Relaxed surfaces of Mn4Sb2O9 (P3c1)

Miller indices refer to the conventional cell with roughly a = 5.4 Å, c = 14.3 Å. A slab's termination, or an adsorbate's site, needn't be the most stable one. Unless it was free, the lattice is the bulk crystal's, which may come from another functional.

A (11-20) slab (24 Mn, 54 O and 12 Sb atoms), relaxed in r2SCAN+U with the first 32 atoms held:
90
Lattice="9.2975 0 0 0 14.0609 0 0 0 21.9351" pbc="T T F"
O 3.19 8.073 8.181
O 7.838 1.043 8.577
O 1.361 5.571 8.728
O 4.828 5.571 8.712
O 1.709 10.347 8.653
O 7.518 10.347 8.775
O 4.388 1.043 8.872
O 1.72 1.043 9.029
O 7.757 5.571 9.039
O 4.719 10.347 9.05
Mn 0 0.097 9.721
Mn 6.198 1.42 9.721
Sb 3.099 2.278 9.721
Mn 0 4.128 9.721
Sb 6.198 4.629 9.721
Mn 3.099 6.308 9.721
Mn 0 7.127 9.721
Mn 6.198 8.45 9.721
Sb 3.099 9.308 9.721
Mn 0 11.158 9.721
Sb 6.198 11.659 9.721
Mn 3.099 13.338 9.721
O 4.719 3.317 10.391
O 1.72 8.073 10.413
O 7.757 12.602 10.403
O 4.388 8.073 10.569
O 7.518 3.317 10.667
O 1.361 12.602 10.714
O 4.828 12.602 10.73
O 1.709 3.317 10.789
O 7.838 8.073 10.864
O 3.19 1.043 11.261
O 0.192 5.543 6.091
O 6.448 10.272 6.115
O 3.405 0.779 6.202
O 9.012 0.538 6.314
O 3.229 5.247 6.304
O 5.841 5.406 6.297
O 0.157 10.073 6.293
O 2.774 10.179 6.308
O 6.417 0.465 6.41
Sb 1.629 11.918 6.652
Sb 7.72 2.063 6.76
Mn 7.702 5.939 6.932
Mn 1.634 1.242 6.952
Mn 4.665 10.805 6.975
Mn 4.694 4.209 7.111
Sb 1.55 4.664 7.061
Mn 4.731 6.978 7.089
Mn 1.557 8.97 7.113
Sb 7.782 9.37 7.099
Mn 4.61 13.969 7.124
Mn 7.786 13.405 7.184
O 0.52 3.06 7.443
O 6.571 7.892 7.617
O 3.328 12.546 7.68
O 9.228 8.109 7.777
O 3.106 3.376 8.012
O 0.04 12.499 7.995
O 6.099 12.606 8
O 6.152 3.351 8.174
O 6.152 10.383 11.269
O 0.041 5.467 11.448
O 6.1 5.573 11.445
O 3.105 10.405 11.428
O 9.231 1.082 11.661
O 6.574 0.86 11.826
O 3.329 5.516 11.76
O 0.52 10.092 12.007
Mn 1.558 1.94 12.327
Sb 7.784 2.34 12.342
Mn 7.788 6.373 12.257
Mn 4.609 6.939 12.317
Mn 4.69 11.239 12.331
Sb 1.547 11.697 12.383
Mn 4.734 14.011 12.35
Mn 4.668 3.775 12.468
Mn 1.633 8.272 12.491
Mn 7.698 12.968 12.512
Sb 7.717 9.092 12.682
Sb 1.633 4.887 12.791
O 6.417 7.495 13.031
O 2.775 3.151 13.134
O 9.012 7.567 13.126
O 3.226 12.272 13.142
O 5.836 12.438 13.146
O 0.158 3.04 13.151
O 3.406 7.81 13.241
O 6.448 3.238 13.328
O 0.191 12.583 13.349

A (11-20) slab with OH added as an adsorbate (1 H, 24 Mn, 55 O and 12 Sb atoms, net moment 1 μB), relaxed in r2SCAN+U with the first 30 atoms held:
92
Lattice="9.2975 0 0 0 14.0609 0 0 0 21.9351" pbc="T T F"
O 0.192 5.543 6.089
O 6.448 10.272 6.113
O 3.405 0.779 6.199
O 9.012 0.538 6.311
O 3.229 5.247 6.302
O 5.841 5.406 6.294
O 0.157 10.073 6.29
O 2.774 10.179 6.305
O 6.417 0.465 6.407
Sb 1.629 11.918 6.65
Sb 7.72 2.063 6.758
Mn 1.634 1.242 6.949
Mn 7.702 5.939 6.929
Mn 4.665 10.805 6.972
Mn 4.694 4.209 7.109
Sb 1.55 4.664 7.058
Mn 4.731 6.978 7.086
Mn 1.557 8.97 7.111
Sb 7.782 9.37 7.097
Mn 4.61 13.969 7.122
Mn 7.786 13.405 7.181
O 0.52 3.06 7.44
O 6.571 7.892 7.614
O 3.328 12.546 7.678
O 9.228 8.109 7.774
O 3.106 3.376 8.01
O 0.04 12.499 7.992
O 6.099 12.606 7.997
O 6.152 3.351 8.171
O 3.19 8.073 8.178
O 7.865 1.098 8.551
O 1.396 5.596 8.763
O 1.765 10.26 8.801
O 4.803 5.634 8.853
O 7.524 10.257 8.855
O 1.866 0.797 9.033
O 7.814 5.5 9.022
O 4.769 10.251 8.955
O 4.367 0.858 9.06
Mn 0.074 11.141 9.638
Mn 3.073 13.444 9.646
Mn 6.255 1.46 9.703
Sb 3.119 2.304 9.714
Sb 6.211 4.619 9.741
Mn 0.12 7.26 9.666
Mn 6.273 8.447 9.708
Sb 6.136 11.614 9.694
Mn 9.274 0.098 9.813
Sb 3.151 9.258 9.807
Mn 0.074 4.257 9.854
Mn 3.084 6.249 9.861
O 7.701 12.585 10.353
O 1.686 3.276 10.504
O 4.767 3.254 10.462
O 7.534 3.263 10.548
O 4.499 7.976 10.515
O 1.556 12.65 10.542
O 4.612 12.661 10.474
O 1.856 7.956 10.577
O 7.93 8.172 10.825
O 6.041 10.455 11.278
O 6.254 5.62 11.437
O 3.078 1.298 11.504
O 0.307 10.338 11.527
O 3.09 10.329 11.504
O 9.182 1.2 11.573
O 0.223 5.484 11.626
O 6.524 0.853 11.757
O 3.41 5.533 11.869
Mn 4.58 0.032 12.313
Mn 1.376 2.175 12.307
Sb 7.655 2.364 12.313
Mn 7.915 6.498 12.27
Mn 4.823 6.907 12.33
Mn 4.616 11.334 12.303
Sb 1.521 11.689 12.338
Mn 7.631 13.004 12.433
Mn 4.463 3.69 12.51
Sb 7.947 9.272 12.556
Mn 1.904 8.458 12.701
O 3.203 12.495 12.913
Sb 1.736 5.319 13.03
O 6.573 7.563 13.017
O 5.767 12.551 13.026
O 9.179 7.752 13.08
O 9.218 3.04 13.227
O 2.493 3.45 13.162
O 0.156 12.703 13.153
O 6.245 3.187 13.267
O 3.637 7.731 13.33
O 1.728 10.292 13.804
H 1.258 10.525 14.61

A (11-20) slab with OH added as an adsorbate (1 H, 24 Mn, 55 O and 12 Sb atoms, net moment 0.7 μB), relaxed in r2SCAN+U with the first 30 atoms held:
92
Lattice="9.2975 0 0 0 14.0609 0 0 0 21.9351" pbc="T T F"
O 0.192 5.543 6.089
O 6.448 10.272 6.113
O 3.405 0.779 6.199
O 9.012 0.538 6.311
O 3.229 5.247 6.302
O 5.841 5.406 6.294
O 0.157 10.073 6.29
O 2.774 10.179 6.305
O 6.417 0.465 6.407
Sb 1.629 11.918 6.65
Sb 7.72 2.063 6.758
Mn 1.634 1.242 6.949
Mn 7.702 5.939 6.929
Mn 4.665 10.805 6.972
Mn 4.694 4.209 7.109
Sb 1.55 4.664 7.058
Mn 4.731 6.978 7.086
Mn 1.557 8.97 7.111
Sb 7.782 9.37 7.097
Mn 4.61 13.969 7.122
Mn 7.786 13.405 7.181
O 0.52 3.06 7.44
O 6.571 7.892 7.614
O 3.328 12.546 7.678
O 9.228 8.109 7.774
O 3.106 3.376 8.01
O 0.04 12.499 7.992
O 6.099 12.606 7.997
O 6.152 3.351 8.171
O 3.19 8.073 8.178
O 7.87 1.103 8.553
O 1.391 5.577 8.779
O 1.76 10.285 8.816
O 4.81 5.654 8.857
O 7.533 10.25 8.866
O 1.819 0.879 8.997
O 4.435 0.944 8.977
O 7.82 5.482 9.038
O 4.772 10.26 8.97
Mn 2.989 13.225 9.601
Mn 6.245 1.467 9.678
Sb 3.125 2.234 9.678
Sb 6.198 4.607 9.742
Mn 0.106 7.235 9.671
Mn 6.263 8.43 9.693
Mn 0.068 11.159 9.669
Sb 6.161 11.619 9.699
Mn 0.011 0.151 9.793
Mn 0.095 4.206 9.839
Sb 3.148 9.257 9.804
Mn 3.081 6.235 9.867
O 7.734 12.56 10.372
O 1.693 3.209 10.535
O 4.747 3.282 10.468
O 4.493 7.982 10.523
O 4.739 12.694 10.511
O 7.533 3.244 10.561
O 1.85 7.962 10.572
O 1.325 12.645 10.632
O 7.908 8.157 10.832
O 6.042 10.459 11.314
O 6.231 5.607 11.448
O 3.152 1.243 11.525
O 3.085 10.389 11.467
O 0.204 5.471 11.601
O 0.301 10.289 11.559
O 9.097 1.125 11.662
O 6.407 0.874 11.787
O 3.37 5.54 11.896
Mn 4.572 14.03 12.22
Mn 1.361 2.139 12.312
Sb 7.615 2.373 12.331
Mn 7.895 6.478 12.266
Mn 4.791 6.922 12.336
Mn 4.597 11.356 12.252
Sb 1.459 11.711 12.357
Mn 7.656 13.078 12.412
Mn 4.453 3.695 12.492
Sb 7.903 9.247 12.572
Mn 1.858 8.469 12.688
O 3.205 12.59 12.818
Sb 1.682 5.266 13.028
O 6.559 7.553 13.019
O 5.72 12.68 12.992
O 9.161 7.729 13.083
O 9.214 3.061 13.198
O 2.478 3.409 13.154
O 6.24 3.221 13.299
O 3.625 7.799 13.3
O 0.086 12.621 13.285
O 1.838 10.35 13.809
H 1.325 10.565 14.598

A (11-20) slab with OH added as an adsorbate (1 H, 24 Mn, 55 O and 12 Sb atoms, net moment 1 μB), relaxed in r2SCAN+U with the first 30 atoms held:
92
Lattice="9.2975 0 0 0 14.0609 0 0 0 21.9351" pbc="T T F"
O 0.192 5.543 6.089
O 6.448 10.272 6.113
O 3.405 0.779 6.199
O 9.012 0.538 6.311
O 3.229 5.247 6.302
O 5.841 5.406 6.294
O 0.157 10.073 6.29
O 2.774 10.179 6.305
O 6.417 0.465 6.407
Sb 1.629 11.918 6.65
Sb 7.72 2.063 6.758
Mn 1.634 1.242 6.949
Mn 7.702 5.939 6.929
Mn 4.665 10.805 6.972
Mn 4.694 4.209 7.109
Sb 1.55 4.664 7.058
Mn 4.731 6.978 7.086
Mn 1.557 8.97 7.111
Sb 7.782 9.37 7.097
Mn 4.61 13.969 7.122
Mn 7.786 13.405 7.181
O 0.52 3.06 7.44
O 6.571 7.892 7.614
O 3.328 12.546 7.678
O 9.228 8.109 7.774
O 3.106 3.376 8.01
O 0.04 12.499 7.992
O 6.099 12.606 7.997
O 6.152 3.351 8.171
O 3.19 8.073 8.178
O 7.868 1.098 8.55
O 1.394 5.601 8.761
O 1.693 10.34 8.797
O 7.58 10.28 8.844
O 4.812 5.656 8.861
O 1.834 0.926 8.983
O 4.445 0.955 8.997
O 7.813 5.494 9.026
O 4.766 10.244 8.957
Mn 0.087 11.324 9.607
Mn 3.06 13.286 9.62
Mn 6.261 1.454 9.723
Sb 3.135 2.268 9.691
Sb 6.207 4.607 9.741
Mn 0.088 7.224 9.654
Mn 6.217 8.416 9.677
Sb 6.173 11.595 9.694
Mn 0.049 0.272 9.82
Mn 0.098 4.211 9.827
Sb 3.116 9.267 9.799
Mn 3.073 6.229 9.874
O 7.794 12.511 10.32
O 1.749 3.313 10.537
O 4.78 3.284 10.484
O 7.561 3.253 10.548
O 4.452 7.979 10.52
O 1.34 12.696 10.549
O 4.8 12.691 10.522
O 1.813 7.982 10.56
O 7.875 8.134 10.783
O 6.057 10.396 11.278
O 0.238 10.452 11.251
O 3.058 10.404 11.419
O 3.094 1.279 11.499
O 6.227 5.607 11.453
O 0.189 5.487 11.581
O 9.232 1.201 11.651
O 6.585 0.859 11.799
O 3.369 5.57 11.904
Mn 7.901 6.48 12.241
Mn 4.605 0.025 12.272
Mn 1.465 2.17 12.315
Sb 7.719 2.391 12.325
Mn 4.78 6.943 12.332
Mn 4.599 11.351 12.268
Sb 1.453 11.71 12.277
Mn 7.607 13.007 12.425
Mn 4.54 3.748 12.511
Sb 7.817 9.234 12.502
Mn 1.843 8.351 12.692
O 3.149 12.498 12.848
Sb 1.67 5.216 13.026
O 6.548 7.614 12.982
O 9.129 7.726 13.034
O 5.746 12.524 13.06
O 0.018 3.134 13.175
O 2.586 3.425 13.185
O 0.085 12.606 13.213
O 6.329 3.23 13.287
O 3.639 7.83 13.311
O 1.568 10.222 13.647
H 1.026 10.448 14.411

A (11-20) slab with O added as an adsorbate (24 Mn, 55 O and 12 Sb atoms, net moment 2 μB), relaxed in r2SCAN+U with the first 30 atoms held:
91
Lattice="9.2975 0 0 0 14.0609 0 0 0 21.9351" pbc="T T F"
O 0.192 5.543 6.089
O 6.448 10.272 6.113
O 3.405 0.779 6.199
O 9.012 0.538 6.311
O 3.229 5.247 6.302
O 5.841 5.406 6.294
O 0.157 10.073 6.29
O 2.774 10.179 6.305
O 6.417 0.465 6.407
Sb 1.629 11.918 6.65
Sb 7.72 2.063 6.758
Mn 1.634 1.242 6.949
Mn 7.702 5.939 6.929
Mn 4.665 10.805 6.972
Mn 4.694 4.209 7.109
Sb 1.55 4.664 7.058
Mn 4.731 6.978 7.086
Mn 1.557 8.97 7.111
Sb 7.782 9.37 7.097
Mn 4.61 13.969 7.122
Mn 7.786 13.405 7.181
O 0.52 3.06 7.44
O 6.571 7.892 7.614
O 3.328 12.546 7.678
O 9.228 8.109 7.774
O 3.106 3.376 8.01
O 0.04 12.499 7.992
O 6.099 12.606 7.997
O 6.152 3.351 8.171
O 3.19 8.073 8.178
O 7.866 1.087 8.549
O 1.425 5.621 8.756
O 7.578 10.291 8.837
O 1.71 10.386 8.787
O 4.844 5.685 8.866
O 4.77 10.237 8.939
O 1.825 0.932 9.004
O 4.428 0.952 9.018
O 7.843 5.496 8.992
Mn 0.067 7.195 9.639
Mn 0.102 11.326 9.617
Mn 3.012 13.286 9.618
Mn 6.252 1.491 9.7
Sb 3.133 2.286 9.711
Sb 6.235 4.621 9.749
Mn 6.215 8.294 9.66
Sb 3.148 9.28 9.744
Sb 6.163 11.582 9.692
Mn 0.038 0.324 9.865
Mn 0.103 4.25 9.872
Mn 3.098 6.182 9.922
O 7.784 12.466 10.354
O 4.774 3.328 10.471
O 7.56 3.25 10.529
O 1.755 3.359 10.52
O 4.429 7.978 10.499
O 1.757 8.076 10.528
O 4.736 12.636 10.505
O 1.299 12.712 10.624
O 7.863 8.22 10.766
O 0.292 10.422 11.288
O 5.99 10.401 11.295
O 6.371 5.65 11.411
O 3.093 1.383 11.549
O 0.238 5.662 11.525
O 3.035 10.214 11.482
O 9.214 1.288 11.66
O 6.552 0.86 11.761
O 3.408 5.598 11.931
Mn 7.929 6.581 12.166
Mn 4.547 0.082 12.264
Sb 7.657 2.419 12.331
Mn 1.581 8.91 12.32
Mn 4.522 11.366 12.258
Mn 1.398 2.34 12.355
Mn 4.636 7.274 12.427
Sb 1.319 11.84 12.427
Mn 7.491 13.068 12.421
Mn 4.424 3.758 12.511
Sb 7.75 9.363 12.495
O 3.086 12.528 12.839
O 9.287 8.006 12.878
O 6.606 7.701 12.992
O 5.644 12.549 13.046
Sb 1.732 5.523 13.054
O 2.713 7.821 13.073
O 9.19 3.232 13.185
O 2.487 3.572 13.23
O 6.207 3.184 13.261
O 9.247 12.783 13.266
O 1.44 10.239 13.55

A (11-20) slab with O added as an adsorbate (24 Mn, 55 O and 12 Sb atoms), relaxed in r2SCAN+U with the first 30 atoms held:
91
Lattice="9.2975 0 0 0 14.0609 0 0 0 21.9351" pbc="T T F"
O 0.192 5.543 6.089
O 6.448 10.272 6.113
O 3.405 0.779 6.199
O 9.012 0.538 6.311
O 3.229 5.247 6.302
O 5.841 5.406 6.294
O 0.157 10.073 6.29
O 2.774 10.179 6.305
O 6.417 0.465 6.407
Sb 1.629 11.918 6.65
Sb 7.72 2.063 6.758
Mn 1.634 1.242 6.949
Mn 7.702 5.939 6.929
Mn 4.665 10.805 6.972
Mn 4.694 4.209 7.109
Sb 1.55 4.664 7.058
Mn 4.731 6.978 7.086
Mn 1.557 8.97 7.111
Sb 7.782 9.37 7.097
Mn 4.61 13.969 7.122
Mn 7.786 13.405 7.181
O 0.52 3.06 7.44
O 6.571 7.892 7.614
O 3.328 12.546 7.678
O 9.228 8.109 7.774
O 3.106 3.376 8.01
O 0.04 12.499 7.992
O 6.099 12.606 7.997
O 6.152 3.351 8.171
O 3.19 8.073 8.178
O 7.867 1.102 8.555
O 1.392 5.603 8.762
O 1.715 10.285 8.781
O 7.632 10.329 8.839
O 4.79 5.64 8.853
O 4.811 10.232 8.94
O 1.819 0.904 8.996
O 4.451 0.963 8.992
O 7.798 5.498 9.029
Mn 0.057 11.321 9.6
Mn 2.998 13.247 9.638
Mn 6.264 1.43 9.747
Sb 3.135 2.255 9.685
Sb 6.193 4.606 9.737
Mn 0.097 7.22 9.659
Mn 6.238 8.46 9.667
Sb 6.158 11.633 9.705
Mn 0.021 0.236 9.848
Mn 0.091 4.198 9.808
Sb 3.143 9.262 9.769
Mn 3.071 6.188 9.899
O 7.723 12.603 10.342
O 1.756 3.316 10.528
O 4.763 3.298 10.503
O 7.552 3.265 10.549
O 4.478 7.957 10.465
O 4.757 12.703 10.516
O 1.853 7.95 10.622
O 1.277 12.583 10.554
O 7.874 8.144 10.763
O 0.146 10.397 11.216
O 3.081 10.422 11.326
O 6.063 10.414 11.266
O 3.066 1.234 11.479
O 0.16 5.503 11.544
O 6.177 5.634 11.455
O 9.227 1.213 11.67
O 6.566 0.901 11.846
O 3.343 5.644 11.98
Mn 7.878 6.53 12.19
Mn 4.566 0.004 12.281
Mn 1.496 2.154 12.3
Sb 7.732 2.423 12.33
Mn 4.754 7.045 12.288
Mn 4.573 11.33 12.264
Sb 1.411 11.587 12.348
Mn 4.587 3.853 12.522
Sb 7.887 9.325 12.47
Mn 7.572 13.016 12.454
Mn 1.799 8.452 12.596
O 9.218 7.807 12.915
O 3.105 12.437 12.852
Sb 1.583 5.138 13.033
O 6.56 7.635 12.962
O 0.077 3.195 13.125
O 2.631 3.414 13.146
O 3.569 8.125 13.097
O 5.703 12.527 13.056
O 0.051 12.581 13.183
O 6.389 3.32 13.299
O 1.477 10.023 13.517

A (11-20) slab with O added as an adsorbate (24 Mn, 55 O and 12 Sb atoms, net moment 2 μB), relaxed in r2SCAN+U with the first 30 atoms held:
91
Lattice="9.2975 0 0 0 14.0609 0 0 0 21.9351" pbc="T T F"
O 0.192 5.543 6.089
O 6.448 10.272 6.113
O 3.405 0.779 6.199
O 9.012 0.538 6.311
O 3.229 5.247 6.302
O 5.841 5.406 6.294
O 0.157 10.073 6.29
O 2.774 10.179 6.305
O 6.417 0.465 6.407
Sb 1.629 11.918 6.65
Sb 7.72 2.063 6.758
Mn 1.634 1.242 6.949
Mn 7.702 5.939 6.929
Mn 4.665 10.805 6.972
Mn 4.694 4.209 7.109
Sb 1.55 4.664 7.058
Mn 4.731 6.978 7.086
Mn 1.557 8.97 7.111
Sb 7.782 9.37 7.097
Mn 4.61 13.969 7.122
Mn 7.786 13.405 7.181
O 0.52 3.06 7.44
O 6.571 7.892 7.614
O 3.328 12.546 7.678
O 9.228 8.109 7.774
O 3.106 3.376 8.01
O 0.04 12.499 7.992
O 6.099 12.606 7.997
O 6.152 3.351 8.171
O 3.19 8.073 8.178
O 7.89 1.122 8.559
O 1.376 5.574 8.796
O 4.782 5.672 8.811
O 1.789 10.301 8.797
O 4.454 0.959 8.929
O 4.839 10.246 8.931
O 7.566 10.258 8.872
O 1.835 0.828 9.026
O 7.787 5.491 9.051
Mn 6.244 1.498 9.625
Mn 2.946 13.13 9.624
Sb 3.134 2.196 9.675
Sb 6.14 4.639 9.746
Mn 0.102 7.261 9.707
Mn 6.31 8.436 9.694
Sb 3.221 9.293 9.736
Mn 0.105 11.133 9.733
Sb 6.191 11.632 9.699
Mn 9.296 0.167 9.84
Mn 3.074 6.259 9.829
Mn 0.049 4.222 9.853
O 4.662 3.374 10.427
O 4.515 7.97 10.449
O 7.755 12.568 10.396
O 1.628 3.104 10.549
O 4.755 12.708 10.477
O 7.42 3.308 10.625
O 1.869 8.058 10.626
O 1.287 12.637 10.741
O 7.926 8.2 10.857
O 3.201 10.433 11.322
O 6.058 10.486 11.317
O 6.151 5.702 11.419
O 3.367 1.346 11.545
O 8.915 1.273 11.648
O 0.15 5.528 11.614
O 6.295 0.868 11.736
O 0.455 10.189 11.709
O 3.309 5.605 11.861
Mn 4.604 11.385 12.235
Mn 4.584 14.048 12.201
Mn 0.978 2.454 12.295
Mn 7.795 6.512 12.266
Mn 4.696 6.978 12.27
Sb 7.341 2.418 12.389
Mn 4.087 3.489 12.443
Mn 1.922 8.948 12.441
Mn 7.635 13.128 12.418
Sb 1.45 11.805 12.531
Sb 7.859 9.239 12.645
O 3.238 12.694 12.775
Sb 1.638 5.599 13.036
O 6.423 7.64 12.981
O 5.706 12.721 12.98
O 9.021 7.673 13.144
O 3.377 7.946 13.077
O 2.133 3.634 13.156
O 5.878 3.167 13.291
O 0.035 12.722 13.348
O 8.838 3.07 13.395
O 2.043 10.361 13.688

A (11-20) slab (24 Mn, 54 O and 12 Sb atoms), relaxed in r2SCAN+U with the first 30 atoms held:
90
Lattice="9.2975 0 0 0 14.0609 0 0 0 21.9351" pbc="T T F"
O 0.192 5.543 6.089
O 6.448 10.272 6.113
O 3.405 0.779 6.199
O 9.012 0.538 6.311
O 3.229 5.247 6.302
O 5.841 5.406 6.294
O 0.157 10.073 6.29
O 2.774 10.179 6.305
O 6.417 0.465 6.407
Sb 1.629 11.918 6.65
Sb 7.72 2.063 6.758
Mn 1.634 1.242 6.949
Mn 7.702 5.939 6.929
Mn 4.665 10.805 6.972
Mn 4.694 4.209 7.109
Sb 1.55 4.664 7.058
Mn 4.731 6.978 7.086
Mn 1.557 8.97 7.111
Sb 7.782 9.37 7.097
Mn 4.61 13.969 7.122
Mn 7.786 13.405 7.181
O 0.52 3.06 7.44
O 6.571 7.892 7.614
O 3.328 12.546 7.678
O 9.228 8.109 7.774
O 3.106 3.376 8.01
O 0.04 12.499 7.992
O 6.099 12.606 7.997
O 6.152 3.351 8.171
O 3.19 8.073 8.178
O 7.863 1.102 8.553
O 1.388 5.596 8.762
O 1.721 10.329 8.798
O 7.612 10.305 8.847
O 4.796 5.648 8.852
O 4.806 10.221 8.942
O 1.818 0.902 8.994
O 4.44 0.953 8.999
O 7.802 5.508 9.031
Mn 0.06 11.295 9.629
Mn 2.986 13.243 9.631
Mn 6.253 1.464 9.721
Sb 3.13 2.256 9.685
Sb 6.195 4.617 9.742
Mn 0.069 7.221 9.653
Mn 6.215 8.408 9.668
Sb 6.16 11.608 9.692
Mn 0.018 0.245 9.83
Mn 0.093 4.22 9.829
Sb 3.14 9.26 9.777
Mn 3.064 6.212 9.888
O 7.73 12.573 10.338
O 1.743 3.304 10.528
O 4.761 3.295 10.491
O 7.549 3.272 10.547
O 4.458 7.939 10.496
O 1.811 7.972 10.514
O 4.741 12.665 10.501
O 1.272 12.638 10.614
O 7.851 8.145 10.789
O 0.131 10.415 11.298
O 6.049 10.412 11.278
O 3.102 10.297 11.434
O 3.069 1.25 11.494
O 6.201 5.625 11.459
O 9.195 1.226 11.649
O 0.177 5.524 11.574
O 6.523 0.91 11.822
O 3.338 5.614 11.951
Mn 7.893 6.531 12.239
Mn 4.56 11.34 12.239
Mn 4.537 0.004 12.269
Mn 1.463 2.169 12.304
Sb 7.706 2.428 12.328
Mn 4.756 7.001 12.341
Sb 1.34 11.749 12.417
Mn 7.52 13.09 12.405
Mn 4.554 3.821 12.511
Mn 1.845 8.439 12.548
Sb 7.812 9.299 12.492
O 3.152 12.562 12.812
Sb 1.62 5.185 13.044
O 6.549 7.62 12.998
O 9.176 7.834 12.998
O 5.681 12.565 13.029
O 0.036 3.182 13.143
O 2.597 3.418 13.161
O 9.269 12.793 13.222
O 6.349 3.297 13.303
O 3.605 7.957 13.267

A (11-20) slab with O2H added as an adsorbate (1 H, 24 Mn, 56 O and 12 Sb atoms, net moment 3 μB), relaxed in r2SCAN+U with the first 30 atoms held:
93
Lattice="9.2975 0 0 0 14.0609 0 0 0 21.9351" pbc="T T F"
O 0.192 5.543 6.089
O 6.448 10.272 6.113
O 3.405 0.779 6.199
O 9.012 0.538 6.311
O 3.229 5.247 6.302
O 5.841 5.406 6.294
O 0.157 10.073 6.29
O 2.774 10.179 6.305
O 6.417 0.465 6.407
Sb 1.629 11.918 6.65
Sb 7.72 2.063 6.758
Mn 1.634 1.242 6.949
Mn 7.702 5.939 6.929
Mn 4.665 10.805 6.972
Mn 4.694 4.209 7.109
Sb 1.55 4.664 7.058
Mn 4.731 6.978 7.086
Mn 1.557 8.97 7.111
Sb 7.782 9.37 7.097
Mn 4.61 13.969 7.122
Mn 7.786 13.405 7.181
O 0.52 3.06 7.44
O 6.571 7.892 7.614
O 3.328 12.546 7.678
O 9.228 8.109 7.774
O 3.106 3.376 8.01
O 0.04 12.499 7.992
O 6.099 12.606 7.997
O 6.152 3.351 8.171
O 3.19 8.073 8.178
O 7.874 1.099 8.551
O 1.409 5.582 8.786
O 1.761 10.291 8.804
O 4.82 5.669 8.861
O 7.537 10.243 8.874
O 1.823 0.86 8.996
O 4.435 0.948 8.955
O 7.835 5.474 9.013
O 4.798 10.254 8.953
Mn 6.237 1.48 9.648
Mn 2.988 13.211 9.6
Sb 3.129 2.224 9.676
Sb 6.209 4.611 9.741
Mn 0.075 7.195 9.666
Mn 6.265 8.403 9.694
Mn 0.063 11.113 9.7
Sb 6.164 11.62 9.71
Mn 0.006 0.151 9.779
Mn 0.095 4.185 9.83
Sb 3.175 9.291 9.764
Mn 3.094 6.226 9.902
O 7.748 12.525 10.399
O 1.665 3.147 10.536
O 7.529 3.206 10.537
O 4.728 3.297 10.456
O 4.471 8.008 10.52
O 4.751 12.71 10.498
O 1.822 8.03 10.587
O 1.301 12.636 10.636
O 7.895 8.182 10.849
O 6.022 10.459 11.334
O 6.292 5.574 11.431
O 3.128 10.459 11.377
O 3.192 1.218 11.515
O 0.192 5.502 11.561
O 9.025 1.077 11.703
O 0.451 10.212 11.741
O 6.339 0.885 11.754
O 3.283 5.519 11.908
Mn 7.884 6.455 12.244
Mn 4.597 14.034 12.193
Mn 1.319 2.135 12.323
Sb 7.564 2.382 12.324
Mn 4.602 11.35 12.308
Mn 4.641 7.118 12.407
Mn 1.62 8.748 12.436
Sb 1.509 11.806 12.383
Mn 7.688 13.139 12.405
Mn 4.397 3.722 12.476
Sb 7.761 9.179 12.659
O 3.23 12.688 12.802
Sb 1.636 5.279 13.039
O 6.535 7.557 13.041
O 5.727 12.727 12.973
O 9.13 7.738 13.082
O 9.164 3.085 13.168
O 2.426 3.384 13.159
O 6.184 3.207 13.295
O 2.998 7.926 13.253
O 0.106 12.635 13.307
O 2.01 10.334 13.782
H 3.465 9.205 13.926
O 3.423 10.23 14.113

A (11-20) slab with O2H added as an adsorbate (1 H, 24 Mn, 56 O and 12 Sb atoms, net moment 1 μB), relaxed in r2SCAN+U with the first 30 atoms held:
93
Lattice="9.2975 0 0 0 14.0609 0 0 0 21.9351" pbc="T T F"
O 0.192 5.543 6.089
O 6.448 10.272 6.113
O 3.405 0.779 6.199
O 9.012 0.538 6.311
O 3.229 5.247 6.302
O 5.841 5.406 6.294
O 0.157 10.073 6.29
O 2.774 10.179 6.305
O 6.417 0.465 6.407
Sb 1.629 11.918 6.65
Sb 7.72 2.063 6.758
Mn 1.634 1.242 6.949
Mn 7.702 5.939 6.929
Mn 4.665 10.805 6.972
Mn 4.694 4.209 7.109
Sb 1.55 4.664 7.058
Mn 4.731 6.978 7.086
Mn 1.557 8.97 7.111
Sb 7.782 9.37 7.097
Mn 4.61 13.969 7.122
Mn 7.786 13.405 7.181
O 0.52 3.06 7.44
O 6.571 7.892 7.614
O 3.328 12.546 7.678
O 9.228 8.109 7.774
O 3.106 3.376 8.01
O 0.04 12.499 7.992
O 6.099 12.606 7.997
O 6.152 3.351 8.171
O 3.19 8.073 8.178
O 7.868 1.1 8.559
O 1.377 5.607 8.762
O 4.791 5.636 8.843
O 1.77 10.263 8.823
O 7.551 10.248 8.866
O 4.802 10.255 8.947
O 1.81 0.88 9.001
O 4.435 0.943 8.996
O 7.787 5.512 9.042
Mn 2.998 13.231 9.625
Mn 6.252 1.456 9.709
Sb 3.118 2.239 9.681
Sb 6.183 4.602 9.737
Mn 0.071 7.199 9.686
Mn 6.292 8.454 9.692
Mn 0.078 11.112 9.696
Sb 6.175 11.628 9.711
Mn 0.009 0.133 9.815
Mn 0.081 4.188 9.803
Mn 3.067 6.209 9.838
Sb 3.203 9.278 9.763
O 7.764 12.522 10.402
O 1.737 3.299 10.516
O 4.763 3.268 10.481
O 7.548 3.267 10.544
O 4.506 7.958 10.469
O 4.755 12.687 10.539
O 1.864 7.987 10.616
O 1.33 12.587 10.667
O 7.905 8.167 10.853
O 6.062 10.421 11.286
O 3.15 10.369 11.417
O 3.073 1.249 11.499
O 0.153 5.53 11.535
O 6.152 5.609 11.456
O 9.216 1.175 11.659
O 0.494 10.107 11.746
O 6.564 0.876 11.799
O 3.349 5.564 11.87
Mn 4.613 0.034 12.25
Mn 1.468 2.167 12.295
Sb 7.721 2.396 12.311
Mn 7.836 6.471 12.251
Mn 4.68 6.948 12.27
Mn 4.637 11.336 12.281
Mn 1.834 8.707 12.43
Sb 1.46 11.728 12.417
Mn 4.544 3.758 12.504
Mn 7.601 13.04 12.46
Sb 7.793 9.189 12.65
Sb 1.615 5.221 13
O 6.435 7.586 12.988
O 3.166 12.453 12.993
O 0.033 3.179 13.116
O 2.586 3.434 13.147
O 9.054 7.666 13.115
O 3.342 7.877 13.081
O 5.743 12.545 13.076
O 6.349 3.255 13.28
O 0.051 12.578 13.306
O 1.813 10.142 13.842
O 3.016 10.282 14.635
H 3.158 11.249 14.565
